Relaxed structures: Pnma Li3PO4(100) on Pmn21 AgCu2PS4(110)

2 cells of Li3PO4(100) on 1 of AgCu2PS4(110), with [010] along [001]; the film is strained by +1.4% and +0.7% in the plane and −0.9% along its normal. The learned potential PET-MAD placed the film on the substrate, for up to three pairs of terminations. DFT then relaxed up to 6 Å on each side of the interface, with the rest of the substrate held and the rest of the film rigid, and the same atoms of each slab alone.

The interface (8 Ag, 16 Cu, 48 Li, 64 O, 24 P and 32 S atoms), relaxed in r2SCAN+rVV10:
192
Lattice="6.148 0 0 0 9.8216 0 0 0 53.76" pbc="T T F"
S 2.648 6.418 7.403
S 5.189 9.098 7.927
Ag 0.354 7.017 7.966
Cu 3.116 8.344 8.421
S 2.347 3.348 8.601
P 3.1 5.214 9.007
S 5.186 5.13 9.062
S 1.942 0.061 9.447
Cu 0.279 3.312 9.36
P 6.033 9.668 9.701
S 5.209 1.685 10.162
Cu 2.92 1.926 10.284
S 2.335 5.95 10.817
Cu 0.048 6.166 10.831
S 5.602 8.347 11.256
Ag 3.074 8.387 11.273
Ag 0.032 2.696 12.293
S 2.51 2.636 12.367
Cu 3.105 4.79 12.653
S 5.362 5.067 12.694
Cu 0.031 9.174 13.292
S 2.288 9.268 13.556
P 3.05 1.341 13.892
S 5.108 1.209 14.052
S 2.034 5.891 14.329
P 6.124 5.759 14.489
S 5.362 7.653 14.825
Cu 3.105 7.747 15.088
S 2.288 2.033 15.686
Cu 0.031 2.31 15.728
S 5.585 4.487 16.034
Ag 3.087 4.423 16.112
Ag 0.013 8.529 17.088
S 2.511 8.465 17.166
Cu 3.105 0.82 17.473
S 5.362 1.097 17.514
Cu 0.031 5.205 18.112
S 2.288 5.298 18.375
P 3.05 7.192 18.712
S 5.108 7.061 18.871
S 2.034 1.922 19.149
P 6.124 1.79 19.309
S 5.362 3.684 19.645
Cu 3.105 3.778 19.908
S 2.288 7.885 20.506
Cu 0.034 8.139 20.556
S 5.592 0.499 20.839
Ag 3.123 0.412 20.855
S 2.504 4.577 21.95
Ag 6.116 4.468 21.97
S 5.393 6.958 22.349
Cu 3.123 6.779 22.36
Cu 6.071 1.306 22.888
S 2.181 1.363 23.007
P 2.921 3.231 23.477
S 4.98 3.053 23.831
Cu 3.272 9.566 24.013
S 2.088 7.729 24.146
P 6.126 7.771 24.125
S 5.416 9.647 24.51
Cu 6.137 4.628 24.815
S 2.041 3.787 25.23
Ag 3.302 5.916 25.476
S 5.653 6.597 25.74
O 0.989 0.011 27.744
O 3.535 0.004 27.728
Li 3.727 2.982 27.735
Li 0.747 7.94 27.72
Li 0.786 2.932 27.775
O 1.014 4.826 27.831
O 3.553 4.911 27.807
Li 3.761 7.955 27.781
P 2.267 0.502 28.438
O 2.242 6.973 28.386
Li 5.339 0.08 28.478
O 2.275 2.062 28.455
P 2.264 5.42 28.496
Li 5.358 4.914 28.567
O 5.323 2.846 28.767
O 5.335 7.802 28.805
O 2.273 0.011 29.913
O 2.288 5.006 29.982
P 5.335 2.382 30.246
Li 2.269 2.916 30.181
Li 2.256 7.822 30.165
O 5.339 0.84 30.286
O 5.352 5.76 30.291
P 5.34 7.307 30.265
O 0.452 2.92 30.953
O 4.077 2.916 30.967
O 0.454 7.828 30.987
O 4.07 7.814 30.983
Li 0.721 9.791 31.033
Li 3.816 9.781 31.035
Li 0.715 4.889 31.057
Li 3.841 4.887 31.061
Li 0.742 2.425 32.823
Li 3.787 2.429 32.819
Li 0.742 7.336 32.823
Li 3.787 7.34 32.819
O 0.999 0.467 32.889
O 3.534 0.45 32.886
O 0.999 5.378 32.889
O 3.534 5.361 32.886
O 2.267 3.311 33.592
P 2.266 4.857 33.61
O 2.267 8.222 33.592
P 2.266 9.768 33.61
Li 5.338 0.471 33.716
Li 5.338 5.382 33.716
O 5.338 2.478 33.966
O 5.338 7.388 33.966
O 2.263 0.454 35.063
O 2.263 5.365 35.063
Li 2.261 2.46 35.316
Li 2.261 7.37 35.316
P 5.334 2.983 35.42
O 5.335 4.529 35.44
P 5.334 7.894 35.42
O 5.335 9.44 35.44
O 0.452 2.46 36.141
O 4.065 2.48 36.143
O 0.452 7.371 36.141
O 4.065 7.39 36.143
Li 0.71 0.503 36.206
Li 3.815 0.501 36.211
Li 0.71 5.414 36.206
Li 3.815 5.411 36.211
O 0.993 0.022 38.045
O 3.528 0.007 38.048
Li 0.741 2.957 37.977
Li 3.785 2.959 37.981
O 0.993 4.933 38.045
O 3.528 4.918 38.048
Li 0.741 7.867 37.977
Li 3.785 7.87 37.981
O 2.261 2.073 38.748
O 2.261 6.984 38.748
P 2.261 0.527 38.769
P 2.261 5.438 38.769
Li 5.337 0.004 38.873
Li 5.337 4.915 38.873
O 5.336 2.908 39.123
O 5.336 7.819 39.123
O 2.265 0.02 40.222
O 2.265 4.931 40.222
Li 2.266 2.923 40.472
Li 2.266 7.834 40.472
O 5.341 0.855 40.598
P 5.339 2.401 40.577
O 5.341 5.766 40.598
P 5.339 7.312 40.577
O 0.459 2.906 41.301
O 4.072 2.922 41.297
O 0.459 7.817 41.301
O 4.072 7.832 41.297
Li 0.713 4.885 41.368
Li 3.817 4.878 41.366
Li 0.713 9.796 41.368
Li 3.817 9.789 41.366
Li 0.744 2.426 43.135
Li 3.793 2.431 43.133
Li 0.744 7.336 43.135
Li 3.793 7.341 43.133
O 1.001 0.461 43.197
O 3.53 0.466 43.196
O 1.001 5.372 43.197
O 3.53 5.376 43.196
O 2.268 3.307 43.883
P 2.266 4.849 43.91
O 2.268 8.218 43.883
P 2.266 9.76 43.91
Li 5.34 0.453 43.97
Li 5.34 5.364 43.97
O 5.342 2.495 44.239
O 5.342 7.406 44.239
O 2.266 0.424 45.38
O 2.266 5.335 45.38
Li 2.267 2.529 45.663
P 5.341 2.97 45.718
O 5.341 4.529 45.729
Li 2.267 7.439 45.663
P 5.341 7.881 45.718
O 5.341 9.44 45.729
Li 0.658 0.584 46.33
Li 3.874 0.584 46.328
Li 0.658 5.495 46.33
Li 3.874 5.495 46.328
O 0.468 2.462 46.409
O 4.067 2.462 46.408
O 0.468 7.372 46.409
O 4.067 7.373 46.408

The strained slab of Pnma Li3PO4(100) alone (48 Li, 64 O and 16 P atoms), relaxed in r2SCAN+rVV10:
128
Lattice="6.148 0 0 0 9.8216 0 0 0 32" pbc="T T F"
O 0.985 0.002 6.677
O 3.532 0.003 6.679
Li 0.787 3.039 6.739
Li 3.729 3.039 6.74
O 0.985 4.912 6.678
O 3.531 4.912 6.678
Li 0.787 7.95 6.738
Li 3.729 7.95 6.739
O 2.258 2.077 7.348
O 2.258 6.988 7.347
Li 5.333 0.09 7.414
P 2.258 0.516 7.367
Li 5.332 5 7.413
P 2.258 5.426 7.367
O 5.332 2.868 7.698
O 5.333 7.779 7.698
O 2.257 0.049 8.849
O 2.257 4.961 8.849
Li 2.257 2.917 9.104
Li 2.257 7.827 9.103
O 5.333 0.848 9.205
P 5.332 2.392 9.171
O 5.333 5.759 9.204
P 5.332 7.302 9.171
O 0.446 2.92 9.887
O 4.067 2.918 9.885
O 0.446 7.83 9.887
O 4.067 7.828 9.884
Li 0.706 4.888 9.954
Li 3.811 4.885 9.951
Li 0.706 9.798 9.954
Li 3.811 9.796 9.951
Li 0.733 2.426 11.73
Li 3.778 2.43 11.726
Li 0.733 7.337 11.73
Li 3.778 7.341 11.726
O 0.991 0.468 11.796
O 3.526 0.452 11.793
O 0.991 5.379 11.796
O 3.526 5.362 11.793
O 2.258 3.312 12.499
P 2.258 4.858 12.517
O 2.258 8.223 12.499
P 2.258 9.769 12.517
Li 5.33 0.472 12.623
Li 5.33 5.383 12.623
O 5.329 2.479 12.873
O 5.329 7.389 12.873
O 2.254 0.455 13.97
O 2.254 5.366 13.97
Li 2.252 2.461 14.223
Li 2.252 7.372 14.223
P 5.325 2.984 14.327
O 5.326 4.53 14.347
P 5.325 7.895 14.327
O 5.326 9.441 14.347
O 0.443 2.462 15.048
O 0.443 7.372 15.048
Li 0.702 0.505 15.113
Li 3.807 0.502 15.118
O 4.057 2.481 15.05
Li 0.702 5.415 15.113
Li 3.807 5.413 15.118
O 4.057 7.392 15.05
Li 0.733 2.958 16.884
Li 3.776 2.96 16.888
Li 0.733 7.869 16.884
Li 3.776 7.871 16.888
O 0.985 0.024 16.952
O 3.52 0.009 16.955
O 0.985 4.934 16.952
O 3.52 4.919 16.955
P 2.253 0.529 17.675
O 2.252 2.075 17.655
P 2.253 5.439 17.675
O 2.252 6.985 17.655
Li 5.329 0.006 17.78
Li 5.329 4.916 17.78
O 5.327 2.909 18.03
O 5.327 7.82 18.03
O 2.257 0.022 19.129
O 2.257 4.932 19.129
Li 2.257 2.924 19.379
Li 2.257 7.835 19.379
O 5.332 0.857 19.505
P 5.33 2.402 19.484
O 5.332 5.767 19.505
P 5.33 7.313 19.484
O 0.45 2.907 20.208
O 4.063 2.923 20.204
O 0.45 7.818 20.208
O 4.063 7.834 20.204
Li 0.704 4.886 20.275
Li 3.809 4.88 20.273
Li 0.704 9.797 20.275
Li 3.809 9.79 20.273
Li 0.736 2.427 22.042
Li 3.784 2.432 22.04
Li 0.736 7.338 22.042
Li 3.784 7.343 22.04
O 0.992 0.462 22.104
O 3.521 0.467 22.102
O 0.992 5.373 22.104
O 3.521 5.378 22.102
O 2.259 3.308 22.79
P 2.258 4.85 22.817
O 2.259 8.219 22.79
P 2.258 9.761 22.817
Li 5.331 0.455 22.878
Li 5.331 5.365 22.878
O 5.333 2.496 23.146
O 5.333 7.407 23.146
O 2.258 0.425 24.287
O 2.258 5.336 24.287
Li 2.258 2.53 24.57
P 5.333 2.971 24.625
O 5.332 4.531 24.636
Li 2.258 7.441 24.57
P 5.333 7.882 24.625
O 5.332 9.441 24.636
Li 0.649 0.585 25.237
Li 3.866 0.585 25.235
Li 0.649 5.496 25.237
Li 3.866 5.496 25.235
O 0.459 2.463 25.316
O 4.058 2.463 25.316
O 0.459 7.374 25.316
O 4.058 7.374 25.316
